Relaxed surfaces of PdCd15Si8Ge8P32 (I-4)

Miller indices refer to the conventional cell with roughly a = 11.4 Å, c = 21.1 Å. A slab's termination, or an adsorbate's site, needn't be the most stable one. Unless it was free, the lattice is the bulk crystal's, which may come from another functional.

A (110) slab (30 Cd, 16 Ge, 64 P, 2 Pd and 16 Si atoms), relaxed in r2SCAN with the first 56 atoms held:
128
Lattice="13.3005 0 0 -3.424 12.8523 0 0 0 28.9334" pbc="T T F"
Cd 0 0 11.416
Cd 6.637 0.028 11.422
Si 2.483 3.174 11.415
Si 9.095 3.231 11.416
Pd 4.938 6.426 11.416
Cd 11.558 6.431 11.411
Si 0.781 9.621 11.416
Si 7.448 9.635 11.418
P 0.324 2.554 11.542
P 6.95 2.567 11.552
P 5.38 8.764 11.551
P -1.367 8.963 11.564
P 10.218 2.555 13.247
P 1.891 8.938 13.25
P 3.562 2.509 13.266
P 8.537 8.956 13.26
Cd 9.939 0.02 13.438
Ge -0.861 3.233 13.433
Ge 5.745 3.286 13.42
Cd 1.679 6.394 13.376
Cd 8.166 6.417 13.428
Ge 4.134 9.571 13.415
Cd -0.069 12.824 13.448
P 5.708 5.664 13.539
Ge -2.55 9.637 13.455
P -0.749 5.555 13.612
P 4.148 11.924 13.613
P -2.47 11.961 13.639
P 0.083 2.262 15.322
P 6.753 2.262 15.294
Si 13.274 0.023 15.447
P -1.607 8.687 15.364
P 5.038 8.683 15.361
Si 6.65 0 15.469
Cd 2.457 3.222 15.469
Cd 9.138 3.192 15.483
Si -1.712 6.426 15.469
Si 4.91 6.446 15.491
Cd 0.782 9.627 15.454
Cd 7.419 9.63 15.469
P 9.431 5.743 15.573
P 2.774 5.763 15.615
P 1.067 12.171 15.643
P 7.722 12.175 15.576
P -0.622 5.72 17.325
P 6.045 5.734 17.298
P 4.361 12.2 17.324
P -2.49 12.305 17.398
Ge 3.242 0.029 17.517
Cd 5.83 3.191 17.489
Ge 1.593 6.426 17.504
Ge 8.27 6.409 17.482
Cd -2.584 9.736 17.509
Cd 4.053 9.669 17.499
Ge 6.631 12.82 17.522
Cd -0.808 3.158 17.561
P 0.008 2.312 6.885
P 6.616 2.328 6.946
P -1.675 8.699 6.912
P 4.926 8.776 6.902
P 2.687 5.942 7.336
P 9.339 5.947 7.421
P 0.999 12.332 7.364
P 7.622 12.383 7.367
Cd 2.178 3.397 7.647
Cd 8.784 3.417 7.686
Cd 0.5 9.785 7.662
Cd 7.096 9.843 7.67
Si 6.412 0.393 7.844
Si 13.064 0.4 7.805
Si 4.688 6.842 7.78
Si 11.379 6.805 7.87
P -0.565 5.676 9.228
P -2.335 12.114 9.169
P 4.323 12.106 9.195
Cd -0.828 3.111 9.255
Cd 5.806 3.211 9.297
P 5.902 5.804 9.305
Cd -2.5 9.538 9.269
Cd 4.163 9.505 9.331
Ge -0.11 12.839 9.346
Ge 9.958 0.014 9.367
Ge 1.696 6.394 9.388
Ge 8.185 6.462 9.398
P 3.423 2.299 9.588
P 10.06 2.33 9.602
P 1.746 8.718 9.609
P 8.386 8.769 9.588
P 2.797 5.399 11.284
P 9.181 5.481 11.283
P 0.851 11.874 11.26
P 7.482 11.89 11.283
P 3.418 2.347 17.687
P 10.076 2.308 17.694
P 8.351 8.729 17.677
P 1.661 8.76 17.704
P 7.762 11.852 19.349
P 2.558 5.457 19.366
P 9.238 5.451 19.367
P 0.839 11.917 19.378
Si 7.427 9.608 19.538
Si 2.473 3.212 19.551
Si 9.155 3.201 19.561
Cd 4.957 6.34 19.61
Cd -1.688 6.387 19.632
P 5.27 8.913 19.633
Si 0.724 9.667 19.562
Pd -3.317 12.619 19.649
Cd 3.241 12.796 19.617
P 0.412 2.256 19.679
P 6.998 2.5 19.699
P -1.423 8.969 19.71
Ge 10.38 10.249 20.948
Cd 2.922 0.313 21.132
Ge 12.327 3.496 21.057
Ge 5.606 3.653 21.116
Ge 3.894 10.033 21.079
Cd 9.824 0.159 21.168
Cd 1.312 6.644 21.247
Cd 7.977 6.641 21.231
P 10.19 2.682 21.482
P 3.48 2.796 21.511
P 1.764 9.186 21.5
P 8.377 9.195 21.497
P -0.827 5.512 21.961
P 5.789 5.654 22.025
P 4.194 12.033 21.953
P -2.716 12.233 21.952

A (110) slab (30 Cd, 16 Ge, 64 P, 2 Pd and 16 Si atoms), relaxed in r2SCAN with the first 57 atoms held:
128
Lattice="13.3005 0 0 -3.424 12.8523 0 0 0 28.9052" pbc="T T F"
P -2.49 12.305 11.34
Cd 5.83 3.191 11.432
Ge 1.593 6.426 11.447
Ge 8.27 6.409 11.425
Cd 4.053 9.669 11.442
Ge 3.242 0.029 11.46
Cd -0.808 3.158 11.504
Cd -2.584 9.736 11.452
Ge 6.631 12.82 11.465
P 3.431 2.338 11.613
P 10.089 2.298 11.63
P 1.676 8.747 11.633
P 8.359 8.724 11.619
P 9.226 5.44 13.316
P 2.554 5.456 13.338
P 7.731 11.823 13.328
P 0.823 11.901 13.328
Pd 0 0 13.464
Cd 6.62 0.005 13.458
Si 2.51 3.209 13.465
Si 9.143 3.195 13.464
Cd 4.938 6.426 13.464
Cd 11.576 6.454 13.469
Si 7.422 9.601 13.462
Si 0.733 9.658 13.464
P 0.442 2.338 13.599
P 6.995 2.536 13.611
P -1.412 8.993 13.599
P 5.262 8.98 13.589
P 3.599 2.529 15.308
P 10.253 2.512 15.297
P 8.501 8.935 15.314
P 1.856 8.981 15.294
Cd 6.617 12.82 15.423
Ge -0.804 3.144 15.462
Ge 5.813 3.211 15.502
Cd 1.577 6.447 15.485
Cd 8.293 6.398 15.495
Ge 4.077 9.659 15.48
Ge 10.683 9.712 15.467
Cd -0.196 12.843 15.475
P -2.655 12.091 15.587
P -0.79 5.498 15.66
P 5.892 5.535 15.686
P 4.189 11.981 15.659
P -1.61 8.688 17.342
P 0.1 2.257 17.408
P 6.755 2.26 17.412
P 5.021 8.688 17.369
Si 6.65 0 17.516
Si 13.272 0.02 17.538
Cd 2.481 3.204 17.516
Cd 9.145 3.201 17.501
Si -1.712 6.426 17.516
Si 4.912 6.449 17.494
Cd 0.776 9.618 17.53
Cd 7.395 9.648 17.516
P 3.478 2.624 6.895
P 10.11 2.64 6.88
P 8.414 9.049 6.894
P 1.74 9.057 6.895
P -0.999 5.61 7.44
P 5.664 5.59 7.438
P -2.655 11.996 7.468
P 3.911 12.017 7.46
Cd 3.096 0.268 7.702
Cd 9.668 0.284 7.685
Cd 1.34 6.696 7.691
Cd 8 6.687 7.688
Ge 5.354 3.316 7.82
Ge 11.987 3.332 7.808
Ge 3.619 9.738 7.826
Ge 10.286 9.727 7.838
P 0.138 2.277 9.236
P 6.816 2.254 9.242
Cd 2.546 3.222 9.307
Cd 9.228 3.189 9.323
P -1.573 8.691 9.293
P 5.079 8.69 9.255
Cd 0.834 9.637 9.314
Cd 7.489 9.63 9.316
Si 6.648 -0.001 9.421
Si 13.278 0.019 9.366
Si 4.931 6.428 9.384
Si 11.587 6.418 9.404
P 7.716 12.179 9.525
P 9.446 5.733 9.552
P 2.783 5.761 9.564
P 1.061 12.177 9.607
P 6.031 5.75 11.245
P -0.622 5.725 11.271
P 4.358 12.194 11.28
P 2.77 5.758 17.616
P 1.063 12.173 17.621
P 9.428 5.745 17.688
P 7.7 12.2 17.679
P -0.609 5.767 19.346
P -2.311 12.159 19.327
P 5.93 5.856 19.442
P 4.304 12.12 19.352
Ge 1.621 6.433 19.537
Ge 9.93 0.009 19.584
Ge 8.228 6.454 19.599
Ge -0.089 12.837 19.55
P 3.502 2.306 19.732
Cd -0.788 3.231 19.659
Cd 5.899 3.293 19.7
P 8.517 8.77 19.668
Cd -2.368 9.626 19.654
Cd 4.223 9.555 19.706
P 10.089 2.342 19.777
P 1.762 8.764 19.771
Si 7.116 9.767 21.037
Si 2.049 3.293 21.06
Si 8.661 3.343 21.14
Pd 4.631 6.653 21.125
Si 0.32 9.747 21.129
Cd 6.37 0.269 21.263
Cd 13.032 0.262 21.26
P 2.662 5.417 21.349
Cd 11.296 6.674 21.281
P 8.992 5.516 21.59
P 0.64 11.924 21.56
P 7.291 11.923 21.577
P 5.485 8.646 21.83
P 0.248 2.645 22.008
P 6.877 2.62 22.062
P -1.467 9.035 22.059

A (102) slab (45 Cd, 24 Ge, 96 P, 3 Pd and 24 Si atoms), relaxed in r2SCAN with the first 64 atoms held:
192
Lattice="11.4614 0 0 0 31.1503 0 0 0 24.4416" pbc="T T F"
P 9.865 1.762 11.072
P 10.075 6 11.12
P 4.332 6.05 11.103
Cd 5.767 19.463 11.142
P 4.338 21.581 11.07
P 10.026 21.61 11.084
Pd 0 0 11.233
P 4.097 1.967 11.184
Cd 11.425 3.803 11.219
Si 0 7.788 11.233
P 10.222 9.684 11.247
Ge 11.446 11.669 11.223
Cd 0 15.575 11.233
Cd 5.731 15.585 11.244
P 4.066 17.537 11.212
P 9.801 17.546 11.185
Si 5.731 23.342 11.211
Si 0 23.363 11.233
P 4.54 25.253 11.222
P 10.272 25.297 11.216
Ge 5.746 27.248 11.22
Cd 5.731 31.14 11.222
Cd 5.738 3.921 11.264
Si 5.731 7.808 11.255
P 4.53 9.71 11.266
Ge 5.734 11.711 11.318
Cd 11.454 19.498 11.263
Ge 11.458 27.339 11.27
P 4.25 13.496 11.385
P 9.978 13.473 11.401
P 4.273 29.037 11.395
P 10.056 29.248 11.524
P 1.458 11.695 13.021
P 7.214 27.275 13.033
P 1.597 30.843 12.976
Ge 2.83 1.726 13.115
Ge 8.632 1.732 13.11
P 1.239 7.644 13.124
Si 2.849 13.454 13.138
Cd 2.872 21.246 13.144
P 6.921 23.195 13.116
Cd 2.864 25.115 13.148
Cd 8.597 25.125 13.138
P 1.481 27.258 13.054
Cd 2.859 5.65 13.163
Cd 8.582 5.702 13.189
P 6.932 7.661 13.152
Cd 8.539 9.648 13.201
P 7.136 11.806 13.242
Si 8.61 13.503 13.188
P 1.66 15.364 13.194
P 7.395 15.391 13.186
Ge 2.868 17.36 13.196
Ge 8.594 17.383 13.174
Cd 8.61 21.268 13.198
P 1.189 23.185 13.159
Si 2.882 29.008 13.157
Si 8.582 29.053 13.21
P 7.364 30.938 13.19
P 1.392 3.556 13.324
Cd 2.923 9.594 13.251
P 7.117 19.181 13.322
P 7.166 3.567 13.354
P 1.399 19.16 13.371
P 9.92 10.306 6.916
P 9.984 25.911 6.921
P 4.148 25.995 6.933
P 4.228 10.275 6.952
P 3.841 6.101 7.094
P 9.561 6.093 7.1
P 4.507 13.783 7.101
P 10.233 13.845 7.089
P 9.588 21.67 7.061
P 4.422 29.478 7.132
P 10.257 29.489 7.241
P 4.396 21.599 7.333
P 9.907 1.945 7.446
P 4.078 1.997 7.398
P 9.842 17.53 7.402
P 4.352 17.606 7.504
Cd 10.995 8.097 7.649
Cd 5.377 4.225 7.731
Cd 11.112 4.22 7.717
Cd 5.297 8.071 7.676
Cd 11.097 19.771 7.718
Cd 10.998 23.671 7.663
Cd 5.34 23.922 7.655
Si 5.315 11.866 7.84
Si 11.031 11.899 7.777
Pd 5.372 19.645 7.794
Si 11.033 27.517 7.842
Si 5.285 27.565 7.811
Ge 5.385 0.223 7.929
Ge 11.171 15.764 7.912
Ge 5.426 15.677 7.98
Ge 11.139 0.208 8.263
P 7.259 19.521 9.125
Ge 8.604 21.516 9.114
Cd 8.682 25.416 9.145
P 7.257 0.291 9.158
Si 8.586 2.136 9.227
Ge 2.925 6.019 9.188
Ge 8.666 5.986 9.2
Cd 2.935 9.846 9.2
Cd 8.649 9.828 9.169
Cd 2.902 13.725 9.186
Cd 8.664 13.699 9.19
P 7.301 15.812 9.211
P 1.578 15.889 9.163
P 1.674 19.595 9.234
Ge 2.986 21.553 9.177
Cd 2.885 25.432 9.21
Si 2.894 2.195 9.291
P 1.65 4.041 9.276
P 7.382 4.006 9.289
P 1.214 11.814 9.257
P 6.959 11.805 9.332
Si 2.929 17.733 9.269
Si 8.574 17.69 9.255
P 1.232 27.432 9.307
P 6.972 27.409 9.25
Cd 8.668 29.323 9.328
Cd 2.859 29.389 9.252
P 1.387 7.808 9.424
P 1.415 23.347 9.42
P 7.14 23.365 9.414
P 1.566 0.398 9.517
P 7.134 7.777 9.455
P 4.199 13.114 14.917
P 4.305 1.823 14.997
P 10.072 1.81 14.992
P 4.36 17.357 15.029
P 10.059 17.406 15.042
P 4.095 28.937 15.039
P 4.518 5.495 15.123
P 10.245 5.454 15.13
Ge 11.458 7.418 15.109
Pd 5.761 11.386 15.126
P 9.809 13.344 15.07
P 4.498 21.01 15.132
Ge 5.708 22.976 15.117
P 9.807 28.921 15.083
Cd 0.089 30.877 15.115
Si 0.064 3.564 15.199
Si 5.793 3.575 15.2
Ge 5.719 7.497 15.163
Cd 0.019 11.422 15.166
Si 0.065 19.144 15.243
Si 5.808 19.132 15.206
P 10.236 21.029 15.172
Ge 11.437 22.995 15.159
Cd 0.022 26.993 15.186
Cd 5.751 26.987 15.159
P 10.063 9.311 15.261
Cd 5.779 15.203 15.253
Cd 0.058 15.305 15.267
P 4.327 24.882 15.261
P 10.05 24.896 15.268
Cd 5.798 30.906 15.272
P 4.397 9.513 15.425
Si 8.256 9.323 16.463
Si 2.511 9.377 16.47
Ge 2.535 13.093 16.546
Si 2.527 24.942 16.47
Si 8.24 24.946 16.462
Ge 8.067 13.146 16.564
Ge 2.429 28.794 16.613
Cd 2.408 1.504 16.704
Cd 8.173 1.487 16.705
Cd 2.523 5.311 16.667
Cd 8.236 5.301 16.667
Cd 8.138 17.024 16.739
Cd 2.465 17.094 16.742
Cd 2.507 20.921 16.697
Cd 8.222 20.908 16.704
Ge 8.157 28.806 16.671
P 1.355 7.602 16.995
P 7.042 23.205 17.024
P 7.071 7.587 17.054
P 7.172 11.099 17.125
P 1.327 23.211 17.054
P 6.643 3.441 17.221
P 0.92 3.471 17.226
P 6.663 19.025 17.229
P 1.567 11.177 17.301
P 0.948 19.039 17.258
P 1.606 26.76 17.295
P 7.303 26.76 17.287
P 1.503 14.836 17.412
P 1.285 30.473 17.437
P 7.043 14.852 17.519
P 7.055 30.488 17.55

A (103) slab (30 Cd, 16 Ge, 64 P, 2 Pd and 16 Si atoms), relaxed in r2SCAN with the first 44 atoms held:
128
Lattice="11.4614 0 0 -5.7307 20.169 0 0 0 26.5246" pbc="T T F"
P 9.865 1.76 11.185
P 4.097 1.94 11.335
P 1.191 12 11.322
P 6.92 11.982 11.362
Cd -0.037 3.735 11.723
Cd -2.866 13.878 11.722
Cd 2.866 13.89 11.715
Cd 5.738 3.842 11.79
P -1.386 5.909 12.048
P 4.332 5.962 12.041
P -4.25 15.999 12.043
P 1.483 16.02 12.025
Si 0 7.642 12.503
Si 5.731 7.658 12.529
Si -2.849 17.696 12.481
Si 2.851 17.73 12.541
P -4.134 19.533 12.655
P -1.239 9.5 12.881
P 4.53 9.522 12.905
P 1.633 19.584 12.884
Ge 2.83 1.332 13.183
Ge 8.632 1.338 13.179
Ge -0.016 11.453 13.24
Ge 5.734 11.476 13.342
P 1.392 3.087 13.741
P 7.166 3.093 13.772
P -1.483 13.189 13.762
P 4.25 13.214 13.751
Cd 2.859 5.173 13.985
Cd 8.582 5.219 14.021
Cd 0 15.284 14.001
Cd 5.731 15.292 14.014
P 1.239 7.137 14.331
P -1.66 17.228 14.334
P 6.932 7.149 14.361
P 4.066 17.213 14.357
Cd 5.767 19.117 14.659
Cd 2.923 9.027 14.831
Cd 8.539 9.09 14.792
Cd -0.007 19.128 14.785
P 10.069 1.04 14.997
P 4.295 1.066 15.016
P 1.458 11.132 15.009
P 7.136 11.199 15.247
P 4.104 2.645 7.768
P 1.269 12.757 7.79
P 7.796 12.276 8.026
Ge 5.095 0.583 8.1
P 10.767 2.303 8.071
P 3.842 6.716 8.11
P -1.879 6.79 8.111
Ge 2.179 10.692 8.142
P 1.041 16.852 8.134
P 6.662 16.848 8.161
Cd -0.299 4.846 8.368
Cd -3.271 14.832 8.364
Cd 2.555 14.856 8.411
Cd 5.401 4.749 8.451
P 7.334 0.715 8.753
P 4.419 10.789 8.838
Cd -0.414 8.714 8.863
P -1.877 11.179 8.929
Cd 5.387 8.442 9.004
Cd 2.588 18.548 9.088
Cd -3.571 18.783 9.2
P 0.874 1.204 9.282
Si 8.801 2.359 9.329
Si 5.907 12.43 9.442
Si 2.767 2.55 9.538
Si -0.154 12.586 9.501
P 7.519 4.2 9.807
P 4.617 14.304 9.801
P -1.221 14.501 9.892
P 1.67 4.439 9.961
Ge 8.68 6.231 10.157
Ge 2.92 6.36 10.176
Ge 5.759 16.342 10.205
Ge 0.058 16.411 10.152
P -1.486 18.125 10.736
P 7.156 7.95 10.776
P 1.367 8.072 10.751
Cd 5.807 0.016 10.907
P 4.339 18.172 10.903
Cd 2.939 10.114 10.972
Cd 8.583 10.067 10.99
Pd 5.705 20.143 10.993
Si 0.011 2.665 15.505
Si 5.736 2.788 15.462
Si 2.867 12.861 15.462
Si -2.816 12.809 15.566
P -1.206 4.56 15.931
P 4.509 4.662 15.924
P -4.06 14.672 15.963
P 1.626 14.721 15.975
Ge 0.085 6.462 16.241
Ge 5.713 6.691 16.316
Ge -2.798 16.582 16.259
Ge 2.857 16.732 16.304
P -4.11 18.465 16.593
P -1.239 8.347 16.665
P 1.498 18.579 16.849
P 4.477 8.605 16.94
Cd 2.87 0.459 17.026
Cd 8.649 0.582 17.099
Cd 0.064 10.489 17.051
Pd 5.856 10.557 17.061
P 4.161 12.246 17.213
P 6.847 2.376 17.392
Cd 5.328 14.563 17.449
P 0.84 1.919 17.509
Cd 8.229 4.593 17.475
P -1.944 11.999 17.5
Cd -0.222 14.207 17.725
Cd 2.789 4.035 17.788
Si 8.407 8.498 17.829
Si 5.558 18.566 17.787
Si 2.622 8.149 17.957
Si -0.319 18.301 18.008
P 1.444 6.27 18.151
P -1.5 16.435 18.219
P 4.265 16.779 18.216
P 7.1 6.736 18.25
P 7.846 10.616 18.335
P 10.86 0.469 18.508
Ge 2.229 11.957 18.57
Ge 4.873 2.019 18.662
P 1.649 9.79 19.075
P -1.316 19.952 19.084

A (101) slab (30 Cd, 16 Ge, 64 P, 2 Pd and 16 Si atoms), relaxed in r2SCAN with the first 72 atoms held:
128
Lattice="11.4614 0 0 -5.7307 12.0027 0 0 0 33.9093" pbc="T T F"
P 4.134 8.145 11.529
P 1.239 2.372 11.569
P 6.932 2.398 11.59
P -1.633 8.376 11.568
Cd 2.859 0.498 12.25
Cd 0 6.517 12.244
Cd 8.582 0.556 12.258
Pd 5.731 6.53 12.251
P -1.458 4.583 13.087
P 4.325 4.824 13.141
P -4.338 10.572 13.08
P 1.435 10.592 13.105
Ge 0.016 2.833 13.5
Ge 5.727 2.936 13.518
Ge -2.901 8.772 13.473
Ge 2.901 8.776 13.467
P 7.327 6.803 13.999
P 10.271 0.947 14.147
P 4.542 0.986 14.127
P 1.633 6.962 14.171
Si 8.613 5.125 14.764
Si 2.851 5.185 14.8
Si 5.731 11.137 14.754
Si 0 11.164 14.768
P 1.483 3.445 15.207
P 7.212 3.435 15.232
P 4.338 9.425 15.19
P -1.435 9.456 15.194
Cd 5.767 7.443 15.943
Cd 2.866 1.445 16.001
Cd 8.595 1.438 16.014
Cd -0.007 7.516 16.046
P -1.66 5.644 16.604
P 4.066 5.643 16.632
P -4.54 11.614 16.605
P 1.189 11.618 16.649
Cd 0 3.794 17.286
Cd 5.731 3.808 17.293
Cd -2.851 9.817 17.305
Cd 2.872 9.778 17.261
P 4.25 1.876 18.102
P 9.978 1.86 18.124
P 7.117 7.882 18.097
P 1.399 7.878 18.15
Ge -0.016 0.095 18.539
Ge -2.868 6.132 18.539
Ge 5.734 0.166 18.616
Ge 2.868 6.117 18.566
P 1.66 4.228 19.21
P 7.395 4.251 19.194
P 4.492 10.226 19.203
P -1.201 10.258 19.214
Si 2.849 2.402 19.775
Si 8.61 2.465 19.806
Si 5.731 8.428 19.804
Si 0 8.454 19.818
P 1.458 0.7 20.232
P -1.399 6.741 20.242
P 4.344 6.699 20.275
P 7.136 0.877 20.405
Cd 5.694 4.653 21.079
Cd 0.007 4.779 21.083
Cd -2.808 10.79 21.129
Cd 2.808 10.825 21.064
P 4.134 2.673 21.599
P 9.828 2.904 21.639
P 6.97 8.903 21.64
P 1.201 8.928 21.66
Cd 0 1.045 22.314
Pd 5.731 1.058 22.321
Cd -2.872 7.029 22.321
Cd 2.851 7.087 22.329
P 6.956 0.986 7.867
P 1.201 1.227 7.905
Cd 8.653 2.699 7.91
Cd 2.29 3.497 7.885
P -1.69 7.049 7.858
Cd 5.277 9.463 7.911
P 4.044 7.221 7.983
Cd -0.14 8.937 7.956
Ge -2.64 11.639 8.092
Ge 0.211 5.464 8.234
Ge 3.121 11.396 8.288
P 4.635 3.709 9.013
Ge 5.46 5.842 9.144
P -3.963 9.808 9.062
P -1.083 3.726 9.243
P 1.737 9.749 9.296
Si 0.035 1.781 9.735
Si 5.789 1.789 9.716
Si -2.822 7.941 9.654
Si 2.771 7.808 9.762
P 4.237 0.249 10.132
P 10.037 0.13 10.238
P 1.393 6.123 10.196
P 7.249 6.354 10.451
Cd 8.584 4.231 11.016
Cd 5.764 10.135 10.999
Cd 2.934 4.246 11.062
Cd -0.075 10.359 11.067
P 7.141 5.103 22.934
P -1.468 11.429 23.046
P 1.351 5.134 23.213
P 4.2 11.044 23.223
Ge 8.616 3.498 23.474
Ge -0.09 9.585 23.501
Ge 2.917 3.385 23.627
Ge 5.823 9.386 23.702
P -1.204 7.67 24.108
P 1.735 1.481 24.436
P 7.533 1.631 24.388
P 4.78 7.352 24.354
Si 6.104 5.516 24.809
Si 2.67 11.576 24.788
Si 0.021 5.93 24.92
Si -2.655 11.556 24.917
P -1.779 4.478 25.328
P 4.364 4.134 25.397
P -4.29 10.089 25.511
P 0.909 10.268 25.499
Cd 5.305 1.824 25.687
Cd -0.463 2.046 25.664
Cd -3.101 7.876 25.79
Cd 2.967 6.659 25.961
P 8.7 1.119 26.324
P 7.868 5.423 26.365
P -0.839 11.454 26.44
P 0.782 6.234 26.918

A (211) slab (45 Cd, 24 Ge, 96 P, 3 Pd and 24 Si atoms), relaxed in r2SCAN with the first 76 atoms held:
192
Lattice="13.3005 0 0 -1.5142 20.9126 0 0 0 28.9227" pbc="T T F"
Si 5.934 8.89 11.556
Si 12.567 8.903 11.564
Si 5.136 19.342 11.557
Si 11.76 19.313 11.568
P 10.419 9.567 11.683
P 2.977 20.038 11.66
P 9.631 20.008 11.72
P 3.866 9.745 11.771
Ge 5.017 5.143 12.171
Ge 11.694 5.15 12.198
Ge 4.231 15.519 12.172
Ge 10.925 15.573 12.18
P 2.802 5.724 12.609
P 9.469 5.701 12.629
P 8.704 16.126 12.614
P 2.048 16.176 12.614
Cd 4.206 1.397 12.82
Cd 10.843 1.4 12.805
Pd 3.424 11.848 12.802
Cd 10.044 11.841 12.805
P 1.817 2.229 13.267
P 8.462 2.232 13.272
P 1.279 12.744 13.325
P 7.671 12.672 13.295
Cd 9.254 8.118 13.438
Cd 2.616 8.177 13.384
Cd 8.425 18.536 13.42
Cd 1.841 18.586 13.43
P 0.212 9.019 13.602
P 6.855 8.976 13.601
P -0.56 19.455 13.589
P 6.058 19.479 13.627
Si 8.334 4.344 14.019
Si 1.712 4.354 14.047
Si 7.581 14.793 14.04
Si 0.969 14.845 14.064
P 6.198 5.021 14.169
P 12.855 5.024 14.216
P 5.436 15.458 14.173
P 12.11 15.466 14.187
Ge 6.666 11.045 14.638
Ge 0.874 0.613 14.659
Ge 7.558 0.659 14.722
Ge 0.179 11.104 14.657
P 4.358 11.53 14.971
P 5.315 1.178 15.119
P 11.961 1.166 15.102
P 11.209 11.598 15.08
Cd 5.881 7.307 15.289
Cd 12.562 7.341 15.287
Cd 5.123 17.748 15.276
Cd 11.786 17.772 15.292
P 3.507 8.136 15.796
P 10.177 8.125 15.822
P 2.774 18.624 15.81
P 9.402 18.618 15.784
Cd 11.59 3.571 15.932
Cd 4.264 13.941 15.864
Cd 10.901 13.999 15.899
Cd 5.103 3.572 15.989
P 9.132 4.308 16.121
P 2.675 4.437 16.096
P 1.906 14.939 16.102
P 8.524 14.923 16.08
Si 3.398 10.248 16.549
Si 10.074 10.278 16.537
Si 9.358 20.738 16.537
Si 2.691 20.751 16.545
P 7.915 10.973 16.641
P 2.057 0.502 16.664
P 1.269 10.944 16.701
P 8.804 0.68 16.752
Ge 2.563 6.509 17.161
Ge 9.169 6.455 17.153
Ge 1.818 16.998 17.178
Ge 8.441 16.991 17.151
Ge 7.512 4.456 7.282
Ge 0.05 14.944 7.301
Ge 6.798 14.92 7.323
P 5.185 4.241 7.48
P 11.701 4.371 7.54
P 11.04 14.715 7.5
P 4.483 14.771 7.575
Ge 0.24 3.12 7.849
P 3.847 0.894 8.121
P 3.218 11.41 8.071
P 9.885 11.383 8.104
P 11.125 0.928 8.194
Pd 0.136 0.804 8.297
P 9.13 7.691 8.333
P 1.714 18.149 8.331
P 8.398 18.174 8.328
P 2.582 7.833 8.379
Cd 6.143 0.144 8.492
Cd 5.528 10.743 8.466
Cd 12.211 10.81 8.507
Cd 4.673 6.496 8.573
Cd 3.884 17.005 8.649
Cd 10.555 16.984 8.592
Cd 11.311 6.601 8.73
Si 4.101 2.984 9.006
Si 10.719 3.01 9.046
Si 3.327 13.484 9.009
Si 10.004 13.464 9.061
P 8.534 3.542 9.187
P 1.989 3.822 9.199
P 1.143 14.06 9.177
P 7.81 14.062 9.247
Ge 9.31 9.591 9.586
Ge 1.738 20.028 9.628
Ge 8.674 20.066 9.571
Ge 2.719 9.711 9.66
Cd 8.431 6.021 10.199
Cd 1.821 6.215 10.195
P 7.137 10.245 10.236
Cd 1.015 16.501 10.197
Cd 7.695 16.545 10.197
P -0.472 20.627 10.156
P 6.374 20.644 10.162
P 0.499 10.266 10.27
P 6.007 6.764 10.795
P 12.704 6.782 10.845
P 5.258 17.185 10.831
P 11.894 17.195 10.81
Cd 0.811 2.205 10.903
Cd 7.411 2.16 10.961
Cd 6.597 12.704 11
P 5.032 3.072 11.091
P 11.711 3.105 11.109
Cd 0.116 12.726 11.062
P 4.136 13.361 11.127
P 10.983 13.502 11.127
Cd 1.754 2.777 17.743
Cd 1.014 13.249 17.746
Cd 7.66 13.245 17.75
Pd 8.423 2.791 17.764
P 0.34 7.001 17.782
P 6.983 7.033 17.8
P -0.416 17.465 17.783
P 6.226 17.491 17.762
P 6.258 3.649 18.116
P 12.667 3.575 18.1
P 5.25 14.03 18.084
P 11.911 14.034 18.106
Cd 0.134 9.453 18.51
Cd 6.831 9.496 18.488
Cd -0.556 19.924 18.509
Cd 6.118 19.994 18.473
P 4.418 10.37 18.581
P 11.036 10.367 18.597
P 10.348 20.813 18.587
P 3.708 20.871 18.576
Si 5.152 15.974 19.146
Si 5.932 5.534 19.219
Si 12.555 5.501 19.172
P 3.8 6.519 19.24
P 10.431 6.48 19.218
Si 11.799 15.966 19.173
P 9.69 16.98 19.227
P 3.051 16.993 19.25
Ge 11.771 2.025 19.513
Ge 5.241 2.1 19.489
Ge 4.377 12.491 19.517
Ge 11.029 12.491 19.529
P 9.587 2.64 19.86
P 3.064 2.736 19.995
Cd 2.943 8.907 20.03
Cd 9.573 8.859 20.018
Cd 2.258 19.426 20.043
Cd 8.834 19.399 20.03
P 2.249 13.17 20.057
P 8.897 13.167 20.054
Cd 8.9 4.979 20.478
Cd 2.238 5.079 20.53
Cd 8.129 15.547 20.52
Cd 1.482 15.55 20.529
Si 1.617 1.339 20.799
Si 0.808 11.767 20.839
Si 7.46 11.758 20.835
Si 8.223 1.316 20.856
P 0.771 9.647 21.112
P 7.415 9.64 21.111
P 0.075 20.132 21.107
P 6.655 20.091 21.099
P -0.111 4.804 21.316
P -0.87 15.265 21.319
P 5.775 15.261 21.293
P 13.068 2.535 21.441
P 6.568 4.821 21.364
P 6.395 2.542 21.494
P 5.635 12.99 21.453
P 12.285 12.993 21.469
